Relaxed structures from a DFT study of HfCl4 adsorbed on fluorinated anatase TiO2(001), with 4.7 terminal F per nm²

They can include metastable forms and reference structures, such as a clean host or a free molecule. Learned potentials proposed many of the starting structures, and made any amorphous part.

A slab (Cl4F12HfO66Ti36), relaxed in r2SCAN+rVV10 with the first 57 atoms held:
119
Lattice="11.3252 0 0 0 11.3252 0 0 0 31" pbc="T T F"
F 3.768 4.335 5.008
F 7.544 4.325 5
F 11.319 4.337 5.009
F 3.769 6.906 5.009
F 7.546 6.896 5.016
F 11.319 6.907 5.008
O 3.77 1.609 5.82
O 7.545 1.607 5.821
O 11.318 1.609 5.819
O 3.769 9.633 5.819
O 7.543 9.63 5.817
O 11.322 9.633 5.818
Ti 3.769 3.296 6.407
Ti 7.545 3.295 6.405
Ti 11.319 3.296 6.407
Ti 3.769 7.946 6.407
Ti 7.545 7.944 6.408
Ti 11.32 7.946 6.406
Ti 3.769 11.283 6.59
Ti 7.544 11.28 6.59
Ti 11.319 11.283 6.589
O 1.882 3.5 6.858
O 5.658 3.503 6.857
O 9.432 3.503 6.857
O 1.882 7.74 6.858
O 5.657 7.74 6.858
O 9.433 7.743 6.859
O 1.882 11.284 6.949
O 5.657 11.283 6.949
O 9.432 11.28 6.949
O 3.77 3.715 8.383
O 7.545 3.715 8.383
O 11.32 3.714 8.383
O 3.77 7.529 8.384
O 7.545 7.529 8.384
O 11.32 7.528 8.384
O 3.769 11.283 8.504
O 7.545 11.282 8.504
O 11.319 11.285 8.504
Ti 1.884 3.74 8.813
Ti 5.659 3.74 8.813
Ti 9.433 3.74 8.813
Ti 1.882 7.504 8.814
Ti 5.657 7.505 8.814
Ti 9.433 7.505 8.814
Ti 1.882 11.285 8.899
Ti 5.657 11.286 8.899
Ti 9.432 11.286 8.899
O 1.883 5.622 9.229
O 5.657 5.622 9.229
O 9.433 5.622 9.229
O 1.882 1.847 9.27
O 5.657 1.847 9.27
O 9.431 1.847 9.27
O 1.881 9.396 9.271
O 5.657 9.396 9.271
O 9.433 9.396 9.272
O 1.918 3.736 10.802
O 5.657 3.748 10.806
O 9.396 3.736 10.802
O 1.81 7.493 10.826
O 5.657 7.481 10.825
O 9.504 7.493 10.827
O 1.888 11.297 10.86
O 5.657 11.298 10.873
O 9.426 11.298 10.86
Ti 1.929 1.863 11.206
Ti 5.657 1.869 11.216
Ti 9.384 1.863 11.206
Ti 1.836 5.639 11.193
Ti 5.657 5.632 11.229
Ti 9.478 5.639 11.192
Ti 1.911 9.385 11.289
Ti 5.655 9.374 11.287
Ti 9.4 9.385 11.289
O 3.796 1.826 11.631
O 7.517 1.826 11.631
O 11.319 1.858 11.606
O 11.32 5.483 11.64
O 3.751 5.646 11.606
O 7.563 5.646 11.606
O 3.764 9.374 11.607
O 7.549 9.374 11.607
O 11.319 9.46 11.699
O 1.886 1.877 13.192
O 9.428 1.877 13.192
O 1.817 5.598 13.22
O 9.497 5.598 13.22
O 5.657 9.343 13.24
O 1.885 9.453 13.246
O 9.429 9.452 13.246
O 5.657 2.121 13.336
O 5.657 5.447 13.282
Ti 11.319 1.82 13.486
Ti 3.637 5.566 13.531
Ti 7.677 5.566 13.531
Ti 3.702 1.729 13.603
Ti 7.612 1.73 13.603
F 3.755 7.479 13.625
F 7.558 7.479 13.624
O 3.826 3.769 13.743
O 7.488 3.769 13.743
Ti 11.32 5.207 13.702
Ti 3.777 9.492 13.738
Ti 7.536 9.492 13.738
Ti 11.319 9.755 13.653
O 3.842 11.314 13.787
O 7.472 11.314 13.787
O 11.319 0.143 14.197
O 11.319 3.522 14.216
Hf 5.657 3.784 14.775
F 11.32 8.7 15.051
F 11.32 6.109 15.196
F 3.746 9.249 15.478
F 7.568 9.249 15.478
Cl 4.083 5.554 15.904
Cl 7.232 5.555 15.903
Cl 4.067 2.095 15.972
Cl 7.246 2.095 15.972

A slab (Cl4F12HfO66Ti36), relaxed in r2SCAN+rVV10 with the first 57 atoms held:
119
Lattice="11.3252 0 0 0 11.3252 0 0 0 31" pbc="T T F"
F 3.768 4.335 5.008
F 7.544 4.325 5
F 11.319 4.337 5.009
F 3.769 6.906 5.009
F 7.546 6.896 5.016
F 11.319 6.907 5.008
O 3.77 1.609 5.82
O 7.545 1.607 5.821
O 11.318 1.609 5.819
O 3.769 9.633 5.819
O 7.543 9.63 5.817
O 11.322 9.633 5.818
Ti 3.769 3.296 6.407
Ti 7.545 3.295 6.405
Ti 11.319 3.296 6.407
Ti 3.769 7.946 6.407
Ti 7.545 7.944 6.408
Ti 11.32 7.946 6.406
Ti 3.769 11.283 6.59
Ti 7.544 11.28 6.59
Ti 11.319 11.283 6.589
O 1.882 3.5 6.858
O 5.658 3.503 6.857
O 9.432 3.503 6.857
O 1.882 7.74 6.858
O 5.657 7.74 6.858
O 9.433 7.743 6.859
O 1.882 11.284 6.949
O 5.657 11.283 6.949
O 9.432 11.28 6.949
O 3.77 3.715 8.383
O 7.545 3.715 8.383
O 11.32 3.714 8.383
O 3.77 7.529 8.384
O 7.545 7.529 8.384
O 11.32 7.528 8.384
O 3.769 11.283 8.504
O 7.545 11.282 8.504
O 11.319 11.285 8.504
Ti 1.884 3.74 8.813
Ti 5.659 3.74 8.813
Ti 9.433 3.74 8.813
Ti 1.882 7.504 8.814
Ti 5.657 7.505 8.814
Ti 9.433 7.505 8.814
Ti 1.882 11.285 8.899
Ti 5.657 11.286 8.899
Ti 9.432 11.286 8.899
O 1.883 5.622 9.229
O 5.657 5.622 9.229
O 9.433 5.622 9.229
O 1.882 1.847 9.27
O 5.657 1.847 9.27
O 9.431 1.847 9.27
O 1.881 9.396 9.271
O 5.657 9.396 9.271
O 9.433 9.396 9.272
O 1.838 3.745 10.825
O 5.708 3.737 10.79
O 9.431 3.741 10.811
O 1.889 7.508 10.8
O 5.705 7.488 10.837
O 9.383 7.495 10.832
O 1.903 11.281 10.858
O 5.638 11.301 10.869
O 9.423 11.29 10.866
Ti 1.877 1.875 11.238
Ti 5.601 1.868 11.229
Ti 9.475 1.867 11.23
Ti 1.892 5.647 11.229
Ti 5.678 5.606 11.234
Ti 9.426 5.618 11.245
Ti 1.988 9.384 11.245
Ti 9.335 9.374 11.242
Ti 5.646 9.368 11.262
O 11.319 1.821 11.625
O 3.756 1.92 11.628
O 7.541 1.861 11.644
O 3.789 5.548 11.581
O 11.303 5.62 11.642
O 3.793 9.39 11.604
O 11.309 9.398 11.61
O 7.56 5.574 11.714
O 7.526 9.483 11.651
O 1.886 5.857 13.142
O 1.863 1.682 13.204
O 9.468 1.92 13.215
O 5.62 1.995 13.223
O 5.645 5.364 13.216
O 1.897 9.319 13.231
O 5.694 9.402 13.244
O 9.378 9.355 13.217
O 9.463 5.479 13.264
Ti 11.313 9.428 13.421
Ti 7.538 1.878 13.507
Ti 11.317 1.638 13.613
Ti 3.761 1.741 13.621
Ti 0.016 5.497 13.59
Ti 3.778 5.496 13.555
F 3.941 7.465 13.567
Ti 7.551 5.218 13.671
Ti 3.796 9.472 13.747
Ti 7.529 9.772 13.697
O 3.842 11.295 13.776
O 0.378 3.749 13.917
O 3.279 3.777 13.948
O 11.252 11.178 13.906
F 11.216 7.564 13.983
O 7.537 0.166 14.156
O 7.586 3.554 14.281
F 7.494 6.344 15.008
F 7.564 8.93 15.229
F 0.621 5.573 15.479
F 3.713 9.225 15.481
Hf 1.822 3.854 15.563
Cl 3.554 5.767 15.912
Cl 0.158 1.911 15.988
Cl 3.512 1.935 16.021
Cl 1.633 4.04 17.901

A slab (Cl4F12HfO66Ti36), relaxed in r2SCAN+rVV10 with the first 57 atoms held:
119
Lattice="11.3252 0 0 0 11.3252 0 0 0 31" pbc="T T F"
F 3.768 4.335 5.008
F 7.544 4.325 5
F 11.319 4.337 5.009
F 3.769 6.906 5.009
F 7.546 6.896 5.016
F 11.319 6.907 5.008
O 3.77 1.609 5.82
O 7.545 1.607 5.821
O 11.318 1.609 5.819
O 3.769 9.633 5.819
O 7.543 9.63 5.817
O 11.322 9.633 5.818
Ti 3.769 3.296 6.407
Ti 7.545 3.295 6.405
Ti 11.319 3.296 6.407
Ti 3.769 7.946 6.407
Ti 7.545 7.944 6.408
Ti 11.32 7.946 6.406
Ti 3.769 11.283 6.59
Ti 7.544 11.28 6.59
Ti 11.319 11.283 6.589
O 1.882 3.5 6.858
O 5.658 3.503 6.857
O 9.432 3.503 6.857
O 1.882 7.74 6.858
O 5.657 7.74 6.858
O 9.433 7.743 6.859
O 1.882 11.284 6.949
O 5.657 11.283 6.949
O 9.432 11.28 6.949
O 3.77 3.715 8.383
O 7.545 3.715 8.383
O 11.32 3.714 8.383
O 3.77 7.529 8.384
O 7.545 7.529 8.384
O 11.32 7.528 8.384
O 3.769 11.283 8.504
O 7.545 11.282 8.504
O 11.319 11.285 8.504
Ti 1.884 3.74 8.813
Ti 5.659 3.74 8.813
Ti 9.433 3.74 8.813
Ti 1.882 7.504 8.814
Ti 5.657 7.505 8.814
Ti 9.433 7.505 8.814
Ti 1.882 11.285 8.899
Ti 5.657 11.286 8.899
Ti 9.432 11.286 8.899
O 1.883 5.622 9.229
O 5.657 5.622 9.229
O 9.433 5.622 9.229
O 1.882 1.847 9.27
O 5.657 1.847 9.27
O 9.431 1.847 9.27
O 1.881 9.396 9.271
O 5.657 9.396 9.271
O 9.433 9.396 9.272
O 1.922 3.745 10.809
O 5.631 3.732 10.823
O 9.43 3.732 10.812
O 1.875 7.498 10.802
O 5.702 7.519 10.834
O 9.378 7.504 10.835
O 5.708 11.285 10.845
O 1.841 11.282 10.871
O 9.421 11.288 10.858
Ti 1.881 1.86 11.238
Ti 5.617 1.864 11.224
Ti 9.489 1.86 11.231
Ti 1.991 5.623 11.228
Ti 5.643 5.635 11.248
Ti 9.337 5.62 11.224
Ti 1.851 9.358 11.248
Ti 5.673 9.392 11.255
Ti 9.412 9.38 11.26
O 3.767 1.794 11.603
O 0.002 1.893 11.643
O 7.559 1.874 11.642
O 7.526 5.518 11.633
O 11.315 5.577 11.589
O 3.795 5.663 11.594
O 11.285 9.385 11.629
O 3.775 9.453 11.636
O 7.538 9.423 11.737
O 5.64 1.735 13.204
O 9.484 1.786 13.231
O 1.878 2.032 13.198
O 5.694 5.645 13.223
O 9.384 5.612 13.186
O 1.902 5.684 13.208
O 1.856 9.167 13.166
O 5.633 9.62 13.27
O 9.447 9.569 13.263
Ti 11.32 5.56 13.399
Ti 7.56 1.838 13.507
Ti 0.016 2.04 13.644
Ti 3.787 1.968 13.586
Ti 0.002 9.55 13.612
Ti 3.765 9.519 13.568
O 3.861 3.75 13.709
Ti 7.53 5.254 13.675
Ti 3.798 5.551 13.745
F 3.923 7.584 13.725
Ti 7.549 9.814 13.698
O 11.27 3.819 13.949
F 11.206 7.414 13.888
O 0.451 11.258 13.927
O 3.362 11.294 13.948
O 7.528 3.545 14.172
O 7.569 0.163 14.275
F 7.528 8.742 15.078
F 7.585 6.15 15.175
F 3.699 5.712 15.49
F 3.139 9.435 15.457
Hf 1.985 11.188 15.58
Cl 0.239 1.723 16.04
Cl 3.567 1.88 15.97
Cl 0.197 9.346 15.981
Cl 2.268 10.988 17.903

A slab (Cl4F12HfO66Ti36), relaxed in r2SCAN+rVV10 with the first 57 atoms held:
119
Lattice="11.3252 0 0 0 11.3252 0 0 0 31" pbc="T T F"
F 3.768 4.335 5.008
F 7.544 4.325 5
F 11.319 4.337 5.009
F 3.769 6.906 5.009
F 7.546 6.896 5.016
F 11.319 6.907 5.008
O 3.77 1.609 5.82
O 7.545 1.607 5.821
O 11.318 1.609 5.819
O 3.769 9.633 5.819
O 7.543 9.63 5.817
O 11.322 9.633 5.818
Ti 3.769 3.296 6.407
Ti 7.545 3.295 6.405
Ti 11.319 3.296 6.407
Ti 3.769 7.946 6.407
Ti 7.545 7.944 6.408
Ti 11.32 7.946 6.406
Ti 3.769 11.283 6.59
Ti 7.544 11.28 6.59
Ti 11.319 11.283 6.589
O 1.882 3.5 6.858
O 5.658 3.503 6.857
O 9.432 3.503 6.857
O 1.882 7.74 6.858
O 5.657 7.74 6.858
O 9.433 7.743 6.859
O 1.882 11.284 6.949
O 5.657 11.283 6.949
O 9.432 11.28 6.949
O 3.77 3.715 8.383
O 7.545 3.715 8.383
O 11.32 3.714 8.383
O 3.77 7.529 8.384
O 7.545 7.529 8.384
O 11.32 7.528 8.384
O 3.769 11.283 8.504
O 7.545 11.282 8.504
O 11.319 11.285 8.504
Ti 1.884 3.74 8.813
Ti 5.659 3.74 8.813
Ti 9.433 3.74 8.813
Ti 1.882 7.504 8.814
Ti 5.657 7.505 8.814
Ti 9.433 7.505 8.814
Ti 1.882 11.285 8.899
Ti 5.657 11.286 8.899
Ti 9.432 11.286 8.899
O 1.883 5.622 9.229
O 5.657 5.622 9.229
O 9.433 5.622 9.229
O 1.882 1.847 9.27
O 5.657 1.847 9.27
O 9.431 1.847 9.27
O 1.881 9.396 9.271
O 5.657 9.396 9.271
O 9.433 9.396 9.272
O 1.938 3.744 10.808
O 5.632 3.731 10.823
O 9.411 3.737 10.802
O 1.886 7.502 10.812
O 5.689 7.521 10.837
O 9.366 7.497 10.83
O 5.699 11.286 10.841
O 1.816 11.284 10.869
O 9.446 11.288 10.873
Ti 1.893 1.862 11.231
Ti 5.628 1.865 11.218
Ti 9.485 1.863 11.231
Ti 1.975 5.621 11.237
Ti 5.637 5.636 11.249
Ti 9.352 5.612 11.234
Ti 5.68 9.394 11.249
Ti 1.828 9.36 11.253
Ti 9.406 9.36 11.266
O 3.775 1.783 11.616
O 7.557 1.871 11.629
O 0.01 1.965 11.638
O 7.522 5.531 11.647
O 3.791 5.646 11.594
O 11.313 5.571 11.613
O 11.277 9.345 11.635
O 3.767 9.477 11.639
O 7.53 9.445 11.719
O 5.647 1.72 13.194
O 9.467 1.899 13.215
O 1.897 1.958 13.186
O 5.675 5.625 13.223
O 9.387 5.562 13.192
O 1.906 5.657 13.204
O 1.851 9.267 13.189
O 9.409 9.399 13.275
O 5.633 9.605 13.264
Ti 7.57 1.85 13.499
Ti 11.316 5.521 13.451
Ti 3.767 9.495 13.545
Ti 3.803 1.934 13.588
Ti 0.04 2.002 13.605
Ti 11.301 9.614 13.614
O 0.046 -0.001 13.68
Ti 7.52 5.247 13.667
Ti 3.786 5.518 13.735
F 3.879 7.581 13.667
Ti 7.552 9.795 13.705
O 3.828 3.712 13.754
O 11.308 3.796 14.033
F 11.239 7.325 14.044
O 3.408 11.288 14.085
O 7.619 0.158 14.236
O 7.482 3.546 14.192
F 7.583 6.202 15.132
F 7.457 8.811 15.149
F 3.713 5.747 15.476
F 3.419 9.35 15.533
Hf 2.487 11.142 15.947
Cl 0.66 1.563 16.029
Cl 0.501 9.541 16.006
Cl 3.976 1.863 16.059
Cl 2.977 10.846 18.189
